Relaxed structures: R3m BaTiO3(11-20) on Pm-3m BaSnO3(110)

3 cells of BaTiO3(11-20) on 3 of BaSnO3(110), with [0001] along [1-11]; the film is strained by +3.1% and +2.8% in the plane and −0.9% along its normal. The learned potential PET-MAD placed the film on the substrate, for up to three pairs of terminations. DFT then relaxed up to 6 Å on each side of the interface, with the rest of the substrate held and the rest of the film rigid, and the same atoms of each slab alone.

The interface (42 Ba, 126 O, 21 Sn and 21 Ti atoms), relaxed in r2SCAN+rVV10:
210
Lattice="4.1233 5.8312 0 -8.2465 5.8312 0 0 0 53.76" pbc="T T F"
O -6.184 4.471 6.963
O -2.061 4.47 6.963
O 2.063 4.471 6.963
Ba -4.122 5.684 7.972
Ba 0.001 5.684 7.972
Ba -4.122 11.515 7.972
O 0.001 2.621 8.115
O -4.122 8.452 8.115
O 0.001 8.452 8.115
Sn -2.06 2.974 8.213
Sn 2.063 2.974 8.213
Sn -2.06 8.805 8.213
O -6.185 7.136 9.411
O -2.061 7.136 9.411
O 2.062 7.136 9.411
O -2.065 4.23 9.784
O 2.058 4.23 9.784
O -2.065 10.061 9.784
O -0.001 0.017 11.043
Sn -6.185 5.826 11.047
O -4.124 5.848 11.043
Sn -2.062 5.826 11.047
O -0.001 5.848 11.043
Sn 2.061 5.826 11.047
Ba -0.002 2.889 11.093
Ba -4.126 8.72 11.093
Ba -0.003 8.72 11.093
O -2.062 1.458 12.515
O -6.185 4.373 12.515
O -2.062 4.373 12.515
O 2.062 4.373 12.515
O -6.185 7.289 12.515
O -2.062 7.289 12.515
Ba 0 0 13.973
O -4.123 2.916 13.973
Sn -2.062 2.916 13.973
O 0 2.916 13.973
Sn 2.062 2.916 13.973
Ba -4.123 5.831 13.973
Ba 0 5.831 13.973
O -4.123 8.747 13.973
Sn -2.062 8.747 13.973
O -2.062 1.458 15.431
O -6.185 4.373 15.431
O -2.062 4.373 15.431
O 2.062 4.373 15.431
O -6.185 7.289 15.431
O -2.062 7.289 15.431
O 0 0 16.889
Ba -4.123 2.916 16.889
Ba 0 2.916 16.889
Sn -6.185 5.831 16.889
O -4.123 5.831 16.889
Sn -2.062 5.831 16.889
O 0 5.831 16.889
Sn 2.062 5.831 16.889
Ba -4.123 8.747 16.889
O -2.062 1.458 18.347
O -6.185 4.373 18.347
O -2.062 4.373 18.347
O 2.062 4.373 18.347
O -6.185 7.289 18.347
O -2.062 7.289 18.347
Ba 0 0 19.805
O -4.123 2.916 19.805
Sn -2.062 2.916 19.805
O 0 2.916 19.805
Sn 2.062 2.916 19.805
Ba -4.123 5.831 19.805
Ba 0 5.831 19.805
O -4.123 8.747 19.805
Sn -2.062 8.747 19.805
O -2.062 1.458 21.262
O -6.185 4.373 21.262
O -2.062 4.373 21.262
O 2.062 4.373 21.262
O -6.185 7.289 21.262
O -2.062 7.289 21.262
Ba -4.157 8.758 22.613
Ba -4.067 2.901 22.736
Ba -0.03 2.902 22.745
Sn -6.204 5.839 22.708
O -4.121 5.849 22.715
Sn -2.054 5.814 22.719
O 0.014 5.84 22.71
Sn 2.087 5.843 22.738
O -4.129 11.607 22.65
O -2.043 4.296 24.144
O -6.374 7.269 24.132
O -1.991 1.472 24.25
O 2.008 4.395 24.2
O -6.142 4.474 24.232
O -1.922 7.176 24.267
O -4.089 8.513 25.165
Ba 0.112 5.85 25.526
Sn -2.124 8.789 25.501
Ba -4.056 5.785 25.581
Sn -6.142 8.664 25.557
O -0.084 8.667 25.622
Sn -2.038 3.026 25.822
O 0.054 2.909 25.879
Ba 4.017 5.85 25.856
O -1.847 4.805 26.933
O -5.659 7.3 27.043
O 2.612 4.011 27.084
O 1.853 7.32 27.16
O -2.744 9.364 27.336
O -4.3 4.492 27.843
Ti -4.407 8.477 28.026
O 3.761 5.955 28.488
O -3.273 6.92 28.476
Ti -2.886 4.961 28.722
Ba -0.765 8.05 28.836
Ti -1.436 1.45 28.943
Ba 0.735 4.163 28.873
O -1.881 3.331 29.085
Ba -6.176 5.863 29.07
O -5.175 8.667 29.621
O 1.503 6.584 30.114
O 0.161 1.962 30.308
O -1.098 5.77 30.262
O -3.907 4.734 30.415
O -2.381 9.504 30.422
O 0.922 4.29 31.636
Ti 0.061 6.036 31.649
Ba -3.355 7.11 31.553
Ba -4.641 10.899 31.571
Ti 1.345 2.197 31.745
Ba -1.958 3.256 31.711
Ti -5.303 3.987 31.711
O -6.066 6.388 31.677
O -0.437 8.106 31.714
O -1.136 5.694 33.025
O -5.262 8.683 33.015
O 0.192 1.864 33.083
O -3.89 4.77 33.129
O 1.658 6.691 33.058
O -2.499 9.61 33.102
Ti -1.271 1.154 34.464
O -1.902 3.349 34.466
Ba 0.841 4.161 34.464
Ti -2.645 5.042 34.464
O 3.596 5.293 34.466
Ba -6.031 6.104 34.464
O -3.276 7.237 34.466
Ba -0.533 8.048 34.464
Ti -4.019 8.929 34.464
O 0.247 1.837 35.886
O -3.876 4.75 35.852
O -1.128 5.725 35.886
O 1.622 6.694 35.852
O -5.25 8.637 35.852
O -2.502 9.612 35.886
Ti 1.478 2.126 37.265
Ba -1.907 3.189 37.265
Ti -5.394 4.07 37.265
O 0.847 4.321 37.268
Ba 3.59 5.133 37.265
Ti 0.104 6.013 37.265
O -6.025 6.265 37.268
Ba -3.282 7.076 37.265
O -0.528 8.209 37.268
O 0.248 1.834 38.654
O -3.877 4.753 38.688
O -1.127 5.722 38.654
O 1.621 6.697 38.688
O -5.251 8.64 38.688
O -2.501 9.609 38.654
Ti -1.271 1.154 40.067
O -1.902 3.349 40.07
Ba 0.841 4.161 40.067
Ti -2.645 5.042 40.067
O 3.596 5.293 40.07
Ba -6.031 6.104 40.067
O -3.276 7.237 40.07
Ba -0.533 8.048 40.067
Ti -4.019 8.929 40.067
O 0.247 1.837 41.49
O -3.876 4.75 41.456
O -1.128 5.725 41.49
O 1.622 6.694 41.456
O -5.25 8.637 41.456
O -2.502 9.612 41.49
Ba -1.883 3.191 42.832
Ba 3.615 5.135 42.832
Ba -3.257 7.079 42.832
Ti 1.486 2.112 42.898
Ti -5.386 4.055 42.898
O 0.85 4.315 42.897
Ti 0.112 5.999 42.898
O -6.022 6.259 42.897
O -0.524 8.203 42.897
O -3.872 4.749 44.147
O 1.626 6.693 44.147
O -5.246 8.636 44.147
O 0.339 1.89 44.362
O -1.035 5.777 44.362
O -2.41 9.665 44.362
Ti -1.396 1.124 45.564
O -1.799 3.37 45.622
Ti -2.771 5.011 45.564
O 3.699 5.314 45.622
O -3.173 7.258 45.622
Ti -4.145 8.899 45.564
Ba 0.889 4.176 45.767
Ba -5.983 6.12 45.767
Ba -0.486 8.063 45.767
O -3.957 4.732 46.798
O 1.54 6.676 46.798
O -5.332 8.619 46.798

The strained slab of R3m BaTiO3(11-20) alone (21 Ba, 63 O and 21 Ti atoms), relaxed in r2SCAN+rVV10:
105
Lattice="4.1233 5.8312 0 -8.2465 5.8312 0 0 0 33.6" pbc="T T F"
O -3.928 4.723 7.299
O 1.616 6.688 7.282
O -5.283 8.619 7.294
Ba 0.946 4.211 8.303
Ba -5.941 6.144 8.304
Ba -0.404 8.094 8.312
Ti -1.334 1.144 8.527
O -1.765 3.391 8.475
Ti -2.734 5.042 8.518
O 3.74 5.313 8.484
O -3.136 7.245 8.472
Ti -4.093 8.909 8.523
O 0.398 1.909 9.684
O -0.974 5.793 9.699
O -2.348 9.67 9.689
O -3.816 4.763 9.948
O 1.681 6.709 9.938
O -5.183 8.641 9.944
Ba -1.838 3.212 11.243
Ti -5.345 4.064 11.168
O 0.906 4.326 11.168
Ti 0.155 6.01 11.171
O -5.978 6.268 11.166
Ba -3.209 7.091 11.247
Ti -6.718 7.953 11.17
O -0.472 8.213 11.173
Ba -4.589 10.979 11.247
O 0.264 1.841 12.536
O -1.108 5.726 12.541
O -2.487 9.615 12.538
O -3.849 4.761 12.658
O 1.652 6.705 12.656
O -5.224 8.645 12.657
Ti -1.223 1.157 14.006
O -1.854 3.352 14.008
Ba 0.889 4.164 14.006
Ti -2.597 5.045 14.006
O 3.644 5.296 14.008
Ba -5.983 6.108 14.006
O -3.228 7.24 14.008
Ba -0.485 8.052 14.006
Ti -3.971 8.932 14.006
O 0.295 1.841 15.428
O -3.828 4.753 15.394
O -1.08 5.728 15.428
O 1.67 6.697 15.394
O -5.202 8.641 15.394
O -2.454 9.616 15.428
Ba -1.859 3.192 16.807
Ti -5.346 4.073 16.807
O 0.895 4.324 16.81
Ti 0.152 6.017 16.807
O -5.977 6.268 16.81
Ba -3.234 7.08 16.807
Ti -6.72 7.96 16.807
O -0.48 8.212 16.81
Ba -4.608 10.967 16.807
O 0.295 1.838 18.196
O -3.829 4.756 18.23
O -1.079 5.725 18.196
O 1.669 6.7 18.23
O -5.203 8.644 18.23
O -2.453 9.613 18.196
Ti -1.223 1.157 19.609
O -1.854 3.352 19.612
Ba 0.889 4.164 19.609
Ti -2.597 5.045 19.609
O 3.644 5.296 19.612
Ba -5.983 6.108 19.609
O -3.228 7.24 19.612
Ba -0.485 8.052 19.609
Ti -3.971 8.932 19.609
O 0.295 1.841 21.032
O -3.828 4.753 20.998
O -1.08 5.728 21.032
O 1.67 6.697 20.998
O -5.202 8.641 20.998
O -2.454 9.616 21.032
Ba -1.835 3.194 22.374
Ti -5.338 4.059 22.441
O 0.898 4.319 22.439
Ti 0.16 6.002 22.441
O -5.974 6.262 22.439
Ba -3.209 7.082 22.374
Ti -6.712 7.946 22.441
O -0.476 8.206 22.439
Ba -4.583 10.969 22.374
O -3.824 4.752 23.689
O 1.674 6.696 23.689
O -5.198 8.64 23.689
O 0.387 1.893 23.904
O -0.987 5.781 23.904
O -2.362 9.668 23.904
Ti -1.348 1.127 25.107
Ti -2.723 5.014 25.107
Ti -4.097 8.902 25.107
O -1.751 3.373 25.164
O 3.747 5.317 25.164
O -3.125 7.261 25.164
Ba 0.937 4.179 25.309
Ba -5.935 6.123 25.309
Ba -0.438 8.067 25.309
O -3.909 4.735 26.34
O 1.588 6.679 26.34
O -5.284 8.623 26.34
